Relaxed crystal structures

Hf2TiN4 (R-3m), relaxed in r2SCAN:
{"group": "R-3m", "cell": {"a": 3.328, "c": 24.953}, "sites": [["Hf", "6c", 0, 0, 0.2247], ["Ti", "3a", 0, 0, 0], ["N", "6c", 0, 0, 0.1318], ["N", "6c", 0, 0, 0.3756]]}

Hf2TiN4 (Pnma), relaxed in r2SCAN:
{"group": "Pnma", "cell": {"a": 8.816, "b": 3.074, "c": 11.046}, "sites": [["Hf", "4c", 0.7427, 0.25, 0.6519], ["Ti", "4c", 0.4395, 0.25, 0.1113], ["Hf", "4c", 0.3931, 0.25, 0.6036], ["N", "4c", 0.2364, 0.25, 0.1976], ["N", "4c", 0.152, 0.25, 0.4826], ["N", "4c", 0.4915, 0.25, 0.7959], ["N", "4c", 0.4288, 0.25, 0.4104]]}

Hf2TiN4 (Fd-3m), relaxed in r2SCAN:
{"group": "Fd-3m", "origin": 2, "cell": {"a": 8.875}, "sites": [["Ti", "8a", 0.125, 0.125, 0.125], ["Hf", "16d", 0.5, 0.5, 0.5], ["N", "32e", 0.2536, 0.2536, 0.2536]]}

Hf2TiN4 (P4122), relaxed in r2SCAN:
{"group": "P4_122", "cell": {"a": 6.263, "c": 8.826}, "sites": [["Hf", "4a", 0, 0.2583, 0], ["Ti", "4b", 0.5, 0.2614, 0], ["Hf", "4c", 0.2502, 0.2502, 0.375], ["N", "8d", -0.0244, 0.2581, 0.2465], ["N", "8d", 0.5138, 0.2596, 0.2354]]}

Hf2TiN4 (Pbam), relaxed in r2SCAN:
{"group": "Pbam", "cell": {"a": 5.399, "b": 9.131, "c": 3.137}, "sites": [["Ti", "2a", 0, 0, 0], ["Hf", "4h", 0.082, 0.3265, 0.5], ["N", "4h", 0.2486, 0.0425, 0.5], ["N", "4g", 0.3634, 0.293, 0]]}

Hf2TiN4 (Pnma), relaxed in r2SCAN:
{"group": "Pnma", "cell": {"a": 9.376, "b": 3.067, "c": 10.817}, "sites": [["Hf", "4c", 0.7529, 0.25, 0.6581], ["Hf", "4c", 0.4067, 0.25, 0.107], ["Ti", "4c", 0.4418, 0.25, 0.6133], ["N", "4c", 0.1938, 0.25, 0.1896], ["N", "4c", 0.1336, 0.25, 0.4583], ["N", "4c", 0.5514, 0.25, 0.7732], ["N", "4c", 0.4129, 0.25, 0.427]]}

Hf2TiN4 (C2/m), relaxed in r2SCAN:
{"group": "C2/m", "cell": {"a": 10.012, "b": 3.048, "c": 11.389, "beta": 116.16}, "sites": [["Ti", "2a", 0, 0, 0], ["Ti", "2d", 0, 0.5, 0.5], ["Hf", "4i", 0.3392, 0, 0.1483], ["Hf", "4i", 0.6861, 0, 0.3435], ["N", "4i", 0.0014, 0, 0.1879], ["N", "4i", 0.1158, 0, 0.4565], ["N", "4i", 0.6587, 0, 0.0544], ["N", "4i", 0.3202, 0, 0.3203]]}

Hf2TiN4 (I-42d), relaxed in r2SCAN:
{"group": "I-42d", "cell": {"a": 6.609, "c": 6.702}, "sites": [["Ti", "4a", 0, 0, 0], ["Hf", "8d", 0.6415, 0.25, 0.125], ["N", "16e", 0.0614, -0.2013, 0.3142]]}

Hf2TiN4 (Pnma), relaxed in r2SCAN:
{"group": "Pnma", "cell": {"a": 10.081, "b": 3.031, "c": 10.302}, "sites": [["Ti", "4c", 0.1003, 0.25, 0.576], ["Hf", "4c", 0.1462, 0.25, 0.2073], ["Hf", "4c", 0.864, 0.25, 0.0823], ["N", "4c", 0.9758, 0.25, 0.8859], ["N", "4c", 0.2184, 0.25, 0.7709], ["N", "4c", 0.2544, 0.25, 0.0281], ["N", "4c", 0.0223, 0.25, 0.39]]}

Hf2TiN4 (Pnma), relaxed in r2SCAN:
{"group": "Pnma", "cell": {"a": 10.001, "b": 3.047, "c": 10.133}, "sites": [["Hf", "4c", 0.1017, 0.25, 0.598], ["Ti", "4c", 0.1387, 0.25, 0.2092], ["Hf", "4c", 0.8599, 0.25, 0.0802], ["N", "4c", 0.9769, 0.25, 0.8794], ["N", "4c", 0.2303, 0.25, 0.773], ["N", "4c", 0.2467, 0.25, 0.0367], ["N", "4c", 0.0379, 0.25, 0.3828]]}

Hf2TiN4 (Cmc21), relaxed in r2SCAN:
{"group": "Cmc2_1", "cell": {"a": 3.026, "b": 10.013, "c": 10.268}, "sites": [["Hf", "4a", 0, 0.3833, 0.24], ["Ti", "4a", 0, 0.123, 0.0789], ["Hf", "4a", 0, 0.1394, 0.4312], ["N", "4a", 0, 0.0333, 0.2483], ["N", "4a", 0, 0.4923, 0.0162], ["N", "4a", 0, 0.2421, 0.62], ["N", "4a", 0, 0.2189, 0.8777]]}

Hf2TiN4 (P21/c), relaxed in r2SCAN:
{"group": "P2_1/c", "cell": {"a": 5.247, "b": 10.223, "c": 6.054, "beta": 106.79}, "sites": [["Ti", "4e", 0.2584, 0.071, 0.0618], ["Hf", "4e", 0.2655, 0.0743, 0.5677], ["Hf", "4e", 0.7672, 0.243, 0.1882], ["N", "4e", 0.0654, 0.2432, 0.0141], ["N", "4e", -0.0027, 0.0029, 0.2393], ["N", "4e", 0.4596, 0.8823, 0.1084], ["N", "4e", 0.4599, 0.8779, 0.6203]]}

Hf2TiN4 (Pnma), relaxed in r2SCAN:
{"group": "Pnma", "cell": {"a": 9.609, "b": 3.15, "c": 10.56}, "sites": [["Ti", "4c", 0.9257, 0.25, 0.128], ["Hf", "4c", 0.2207, 0.75, 0.1402], ["Hf", "4c", 0.6097, 0.75, 0.0937], ["N", "4c", 0.0009, 0.75, 0.2166], ["N", "4c", 0.2398, 0.25, 0.2898], ["N", "4c", 0.1422, 0.25, 0.0146], ["N", "4c", 0.3978, 0.75, 0.0334]]}

Hf2TiN4 (Cmc21), relaxed in r2SCAN+rVV10:
{"group": "Cmc2_1", "cell": {"a": 3.022, "b": 9.995, "c": 10.227}, "sites": [["Hf", "4a", 0, 0.3837, 0.24], ["Ti", "4a", 0, 0.1241, 0.0775], ["Hf", "4a", 0, 0.1387, 0.4304], ["N", "4a", 0, 0.0337, 0.2475], ["N", "4a", 0, 0.4931, 0.0147], ["N", "4a", 0, 0.2415, 0.6198], ["N", "4a", 0, 0.2188, 0.8776]]}

Hf2TiN4 (Pnma), relaxed in r2SCAN+rVV10:
{"group": "Pnma", "cell": {"a": 8.781, "b": 3.069, "c": 11.026}, "sites": [["Hf", "4c", 0.7416, 0.25, 0.6526], ["Ti", "4c", 0.4401, 0.25, 0.1112], ["Hf", "4c", 0.3921, 0.25, 0.603], ["N", "4c", 0.237, 0.25, 0.1977], ["N", "4c", 0.1526, 0.25, 0.483], ["N", "4c", 0.4911, 0.25, 0.7954], ["N", "4c", 0.4294, 0.25, 0.41]]}

Hf2TiN4 (Pnma), relaxed in r2SCAN:
{"group": "Pnma", "cell": {"a": 5.426, "b": 3.279, "c": 19.406}, "sites": [["Hf", "4c", 0.1044, 0.25, 0.1258], ["Hf", "4c", 0.3192, 0.25, 0.7821], ["Ti", "4c", 0.4649, 0.25, 0.9369], ["N", "4c", 0.1488, 0.25, 0.6569], ["N", "4c", 0.1586, 0.25, 0.8877], ["N", "4c", 0.3582, 0.25, 0.0388], ["N", "4c", 0.468, 0.25, 0.2711]]}

Hf3N4 (Pnma), relaxed in r2SCAN:
{"group": "Pnma", "cell": {"a": 5.527, "b": 3.341, "c": 20.026}, "sites": [["Hf", "4c", 0.1304, 0.25, 0.1321], ["Hf", "4c", 0.2863, 0.25, 0.779], ["Hf", "4c", 0.4402, 0.25, 0.9344], ["N", "4c", 0.1204, 0.25, 0.6616], ["N", "4c", 0.122, 0.25, 0.8808], ["N", "4c", 0.3582, 0.25, 0.0419], ["N", "4c", 0.5075, 0.25, 0.2683]]}

Hf2TiN4 (Pnma), relaxed in r2SCAN+rVV10:
{"group": "Pnma", "cell": {"a": 5.419, "b": 3.271, "c": 19.335}, "sites": [["Hf", "4c", 0.1028, 0.25, 0.1255], ["Hf", "4c", 0.3194, 0.25, 0.7818], ["Ti", "4c", 0.4663, 0.25, 0.9368], ["N", "4c", 0.15, 0.25, 0.6571], ["N", "4c", 0.1596, 0.25, 0.8877], ["N", "4c", 0.3564, 0.25, 0.0386], ["N", "4c", 0.4675, 0.25, 0.2711]]}
